Relaxed structures from a DFT study of an adatom of N on free-standing monolayer 2H-WS2

They can include metastable forms and reference structures, such as a clean host or a free molecule. Learned potentials proposed many of the starting structures, and made any amorphous part.

A slab (NS72W36, net moment 1 μB), relaxed in HSE06:
109
Lattice="18.9535 0 0 -9.4768 16.4142 0 0 0 19" pbc="T T F"
S 9.48 1.814 7.636
S 12.632 1.818 7.649
S 4.754 4.569 7.641
S 7.918 4.565 7.628
S 11.078 4.566 7.648
S 6.332 7.311 7.628
S 9.5 7.309 7.646
S 4.731 10.039 7.636
S 7.913 10.047 7.648
S 3.136 12.756 7.644
S 6.31 12.767 7.649
S 1.559 15.488 7.644
S 3.175 1.815 7.713
S 6.331 1.809 7.651
S 15.801 1.824 7.723
S 1.58 4.578 7.713
S 14.241 4.564 7.698
S -3.149 7.269 7.721
S -0.017 7.256 7.725
S 3.152 7.315 7.651
S 12.656 7.301 7.682
S -4.742 10.029 7.706
S -1.598 10.009 7.701
S 1.554 10.017 7.667
S 11.071 10.046 7.682
S -6.336 12.789 7.721
S -3.187 12.762 7.701
S -0.029 12.75 7.668
S 9.493 12.788 7.698
S -4.781 15.508 7.725
S -1.605 15.488 7.667
S 4.721 15.493 7.653
S 7.9 15.508 7.722
S -1.565 4.495 7.783
S -7.946 15.548 7.783
S 0.038 1.846 7.882
W 6.318 0.002 9.238
W 7.915 2.74 9.193
W 11.049 2.733 9.199
W 14.178 2.725 9.24
W 4.79 2.752 9.218
W 3.199 5.509 9.218
W 6.343 5.486 9.186
W 9.489 5.477 9.195
W 12.638 5.471 9.233
W 1.581 8.207 9.238
W 4.75 8.221 9.193
W 7.908 8.215 9.195
W 11.062 8.211 9.227
W -0.011 10.935 9.237
W 3.148 10.937 9.205
W 6.311 10.939 9.199
W 9.477 10.946 9.232
W -1.592 13.674 9.237
W 1.561 13.668 9.209
W 4.714 13.663 9.205
W 7.869 13.652 9.24
W -0.011 16.408 9.205
W 3.133 16.401 9.205
W 3.151 0.024 9.313
W 1.716 2.815 9.333
W 0.016 5.453 9.313
W 15.801 5.454 9.293
W -4.736 8.201 9.262
W -1.584 8.197 9.275
W -6.322 10.949 9.262
W -3.166 10.939 9.261
W -4.75 13.68 9.275
W 11.044 13.693 9.293
W 6.269 16.387 9.251
W 17.319 2.656 9.362
W 9.379 16.407 9.362
S 7.913 4.568 10.747
S 6.333 7.305 10.747
N -0.673 1.435 10.813
S 6.365 1.841 10.774
S 9.476 1.824 10.757
S 12.59 1.806 10.773
S 15.662 1.779 10.835
S 3.309 1.859 10.842
S 14.186 4.545 10.812
S 4.795 4.593 10.764
S 11.044 4.553 10.766
S 1.684 4.672 10.842
S -3.165 7.291 10.837
S 0.014 7.309 10.831
S 3.197 7.328 10.774
S 9.473 7.293 10.763
S 12.623 7.288 10.799
S -4.745 10.028 10.82
S -1.578 10.034 10.817
S 1.585 10.035 10.785
S 4.738 10.031 10.757
S 7.886 10.025 10.766
S 11.043 10.024 10.799
S 6.279 12.737 10.773
S 9.449 12.75 10.812
S -6.325 12.764 10.837
S -3.155 12.767 10.817
S -0.003 12.765 10.786
S 3.14 12.754 10.765
S 7.792 15.411 10.835
S -4.719 15.508 10.831
S -1.574 15.506 10.785
S 1.559 15.493 10.765
S 4.681 15.47 10.78
S -1.583 4.524 10.877
S -7.93 15.518 10.877
S 0.615 2.181 11.372

A slab (NS72W36, charge +1), relaxed in rev-vdW-DF2:
109
Lattice="19.0394 0 0 -9.5197 16.4886 0 0 0 19" pbc="T T F"
S 4.772 4.576 7.741
S 7.951 4.572 7.726
S 11.129 4.57 7.749
S 3.169 7.34 7.728
S 6.357 7.325 7.706
S 9.539 7.32 7.717
S 12.711 7.315 7.75
S 1.568 10.072 7.737
S 4.746 10.076 7.705
S 7.942 10.072 7.706
S 11.122 10.072 7.73
S 3.156 12.828 7.735
S 6.321 12.813 7.72
S 9.535 12.826 7.742
S 3.181 1.833 7.802
S 6.356 1.825 7.757
S 9.533 1.827 7.75
S 12.72 1.833 7.788
S 1.582 4.611 7.802
S 14.305 4.558 7.806
S -3.165 7.303 7.786
S -0.015 7.311 7.79
S -4.757 10.073 7.754
S -1.598 10.069 7.761
S -6.349 12.835 7.768
S -3.188 12.832 7.765
S -0.016 12.826 7.75
S -7.954 15.598 7.828
S -4.792 15.59 7.802
S -1.6 15.574 7.762
S 1.582 15.577 7.759
S 4.746 15.582 7.78
S 7.901 15.566 7.82
S 15.929 1.839 7.916
S -1.566 4.51 7.904
S 0.028 1.85 8.018
W 6.347 0.005 9.349
W 9.514 -0.001 9.333
W 11.107 2.747 9.336
W 4.796 2.759 9.343
W 7.948 2.752 9.319
W 3.213 5.536 9.325
W 6.368 5.505 9.297
W 9.53 5.497 9.305
W 12.695 5.495 9.343
W 7.943 8.241 9.282
W 11.111 8.24 9.307
W 14.277 8.245 9.337
W 1.591 8.254 9.327
W 4.773 8.253 9.285
W -3.18 10.995 9.336
W -0.007 10.994 9.325
W 3.167 10.987 9.299
W 6.338 10.971 9.281
W 9.522 10.977 9.298
W 12.691 10.988 9.326
W -1.595 13.741 9.335
W 1.575 13.736 9.324
W 4.742 13.722 9.322
W 7.905 13.675 9.317
W 3.163 0.019 9.406
W 14.266 2.746 9.409
W 1.716 2.847 9.434
W 0.006 5.525 9.411
W 15.854 5.506 9.401
W -1.592 8.252 9.356
W -4.767 13.74 9.353
W 11.102 13.728 9.355
W 6.299 16.446 9.41
W 3.156 16.481 9.355
W 9.466 16.398 9.456
W -1.585 2.752 9.594
N -0.576 1.163 10.948
S 6.382 1.844 10.915
S 9.517 1.834 10.906
S 12.653 1.821 10.943
S 4.81 4.613 10.897
S 7.947 4.593 10.883
S 11.093 4.586 10.904
S 6.362 7.34 10.863
S 9.517 7.331 10.874
S 12.679 7.337 10.904
S -3.189 7.365 10.941
S 0.012 7.382 10.943
S 3.212 7.373 10.888
S -4.769 10.079 10.909
S -1.589 10.094 10.915
S 1.593 10.088 10.893
S 4.763 10.07 10.866
S 7.928 10.06 10.862
S 11.097 10.064 10.886
S -6.349 12.803 10.921
S -3.174 12.822 10.918
S -0.005 12.821 10.904
S 3.159 12.802 10.891
S 6.317 12.762 10.884
S 9.507 12.778 10.898
S 4.702 15.521 10.943
S -4.746 15.566 10.941
S -1.586 15.57 10.916
S 1.564 15.557 10.914
S 15.772 1.799 11.034
S 3.272 1.853 10.978
S 14.245 4.599 10.962
S -1.633 4.689 11.038
S 1.685 4.732 10.973
S 7.826 15.394 10.953
S -7.931 15.532 10.974
S 0.282 2.467 11.295

A slab (NS72W36, net moment 1 μB), relaxed in rev-vdW-DF2:
109
Lattice="19.0394 0 0 -9.5197 16.4886 0 0 0 19" pbc="T T F"
S 0.005 1.838 7.176
S 3.172 1.831 7.188
S 6.346 1.832 7.187
S 9.519 1.832 7.185
S 12.692 1.833 7.182
S 15.864 1.853 7.164
S -1.584 4.583 7.187
S 1.588 4.583 7.186
S 4.759 4.58 7.186
S 7.933 4.58 7.185
S 11.106 4.581 7.183
S 14.279 4.585 7.183
S -3.172 7.33 7.186
S 0.001 7.33 7.188
S 3.172 7.328 7.187
S 6.345 7.327 7.184
S 9.521 7.327 7.183
S 12.695 7.329 7.185
S -4.757 10.077 7.185
S -1.585 10.077 7.189
S 1.586 10.077 7.188
S 4.756 10.073 7.184
S 7.934 10.074 7.181
S 11.111 10.073 7.182
S -6.343 12.825 7.186
S -3.171 12.825 7.188
S 0 12.824 7.189
S 3.173 12.825 7.188
S 6.333 12.816 7.171
S 9.538 12.812 7.162
S -7.927 15.575 7.177
S -4.757 15.573 7.186
S -1.587 15.572 7.188
S 1.582 15.571 7.185
S 4.747 15.567 7.174
S 7.937 15.575 7.205
W 15.843 0.035 8.739
W 7.949 13.701 8.735
W 0.021 0.015 8.757
W 6.347 0.001 8.763
W 9.519 0.001 8.762
W 12.69 -0.001 8.756
W 4.76 2.748 8.762
W 7.933 2.748 8.761
W 11.106 2.749 8.759
W 17.45 2.743 8.756
W 1.583 2.751 8.761
W 14.282 2.751 8.756
W -3.174 5.498 8.76
W 0.002 5.498 8.762
W 3.174 5.496 8.763
W 6.347 5.496 8.761
W 9.52 5.496 8.759
W 12.692 5.497 8.76
W -4.759 8.245 8.761
W -1.586 8.245 8.763
W 1.587 8.245 8.764
W 4.76 8.243 8.761
W 7.934 8.243 8.757
W 11.107 8.243 8.759
W -6.345 10.991 8.759
W -3.173 10.993 8.763
W 0.001 10.993 8.765
W 3.174 10.992 8.763
W 6.345 10.99 8.754
W 9.523 10.992 8.754
W -4.758 13.742 8.762
W -1.586 13.741 8.764
W 1.586 13.742 8.763
W 4.764 13.742 8.758
W 11.101 13.74 8.755
W -6.345 16.484 8.761
S -0.002 1.836 10.338
S 3.172 1.831 10.336
S 6.347 1.833 10.338
S 9.521 1.834 10.336
S 12.693 1.833 10.332
S 15.866 1.834 10.337
S -1.587 4.576 10.333
S 1.587 4.582 10.339
S 4.761 4.58 10.337
S 7.934 4.581 10.336
S 11.106 4.58 10.335
S 14.279 4.581 10.334
S -3.173 7.328 10.338
S 0 7.329 10.339
S 3.175 7.328 10.338
S 6.348 7.328 10.335
S 9.52 7.328 10.334
S 12.693 7.328 10.335
S -4.76 10.077 10.337
S -1.587 10.076 10.339
S 1.588 10.077 10.34
S 4.763 10.076 10.336
S 7.934 10.076 10.33
S 11.106 10.076 10.333
S -6.35 12.826 10.333
S -3.173 12.824 10.339
S 0.001 12.825 10.34
S 3.178 12.827 10.336
S 6.353 12.82 10.33
S 9.521 12.823 10.335
S 7.901 15.549 10.3
S -7.931 15.57 10.337
S -4.759 15.572 10.339
S -1.586 15.574 10.339
S 1.587 15.575 10.337
S 4.76 15.58 10.331
N 7.989 15.603 11.838

A slab (NS72W36, charge -1), relaxed in rev-vdW-DF2:
109
Lattice="19.0394 0 0 -9.5197 16.4886 0 0 0 19" pbc="T T F"
S 3.17 1.83 7.185
S 6.346 1.831 7.188
S 9.52 1.831 7.188
S 12.696 1.831 7.184
S -0.001 1.853 7.161
S 15.867 1.854 7.161
S -1.587 4.584 7.188
S 1.585 4.585 7.186
S 4.758 4.581 7.189
S 7.933 4.58 7.189
S 11.108 4.581 7.188
S 14.281 4.586 7.186
S -3.172 7.331 7.191
S -0.001 7.33 7.191
S 3.171 7.329 7.191
S 6.345 7.329 7.188
S 9.521 7.329 7.188
S 12.695 7.329 7.191
S -4.757 10.076 7.191
S -1.587 10.076 7.193
S 1.584 10.075 7.19
S 4.755 10.074 7.185
S 7.934 10.08 7.184
S 11.112 10.075 7.186
S -6.342 12.822 7.187
S -3.172 12.822 7.19
S -0.002 12.822 7.19
S 3.169 12.822 7.185
S 6.328 12.814 7.159
S 9.539 12.814 7.16
S -7.915 15.562 7.161
S -4.756 15.569 7.186
S -1.587 15.57 7.19
S 1.582 15.569 7.184
S 4.742 15.562 7.16
S 7.933 15.573 7.184
W 0.021 0.012 8.724
W 15.845 0.012 8.724
W 4.765 13.743 8.749
W 7.933 13.716 8.724
W 1.577 2.749 8.755
W 4.757 2.747 8.761
W 7.933 2.747 8.763
W 11.109 2.747 8.76
W 14.289 2.749 8.754
W 17.453 2.742 8.751
W -3.173 5.498 8.764
W 0 5.498 8.764
W 3.171 5.496 8.764
W 6.345 5.497 8.763
W 9.521 5.497 8.763
W 12.695 5.496 8.764
W -4.758 8.245 8.767
W -1.587 8.244 8.768
W 1.585 8.245 8.766
W 4.759 8.246 8.763
W 7.933 8.247 8.76
W 11.107 8.246 8.764
W -6.345 10.991 8.764
W -3.173 10.992 8.768
W 0 10.992 8.767
W 3.171 10.991 8.762
W 6.341 11 8.752
W 9.526 11 8.753
W -4.758 13.74 8.763
W -1.587 13.739 8.766
W 1.585 13.74 8.762
W 11.101 13.744 8.75
W -6.35 16.48 8.754
W -3.175 16.487 8.764
W 0.001 16.487 8.763
W 3.176 16.48 8.753
S -0.005 1.813 10.329
S 3.165 1.827 10.329
S 6.344 1.832 10.337
S 9.523 1.831 10.336
S 12.701 1.827 10.328
S 15.871 1.814 10.329
S -1.587 4.57 10.333
S 1.584 4.575 10.338
S 4.758 4.578 10.337
S 7.933 4.58 10.337
S 11.108 4.578 10.337
S 14.283 4.575 10.338
S -3.173 7.327 10.343
S 0 7.327 10.343
S 3.174 7.328 10.339
S 6.348 7.331 10.336
S 9.519 7.331 10.337
S 12.693 7.328 10.34
S -4.761 10.078 10.343
S -1.586 10.077 10.342
S 1.588 10.078 10.341
S 4.763 10.082 10.336
S 7.933 10.087 10.328
S 11.103 10.082 10.337
S -6.355 12.83 10.332
S -3.174 12.825 10.342
S 0.002 12.825 10.341
S 3.182 12.83 10.331
S 6.359 12.838 10.327
S 9.507 12.838 10.328
S -7.951 15.577 10.329
S -4.766 15.573 10.337
S -1.586 15.573 10.339
S 1.592 15.572 10.336
S 4.778 15.576 10.327
S 7.933 15.571 10.337
N 7.933 15.57 11.841
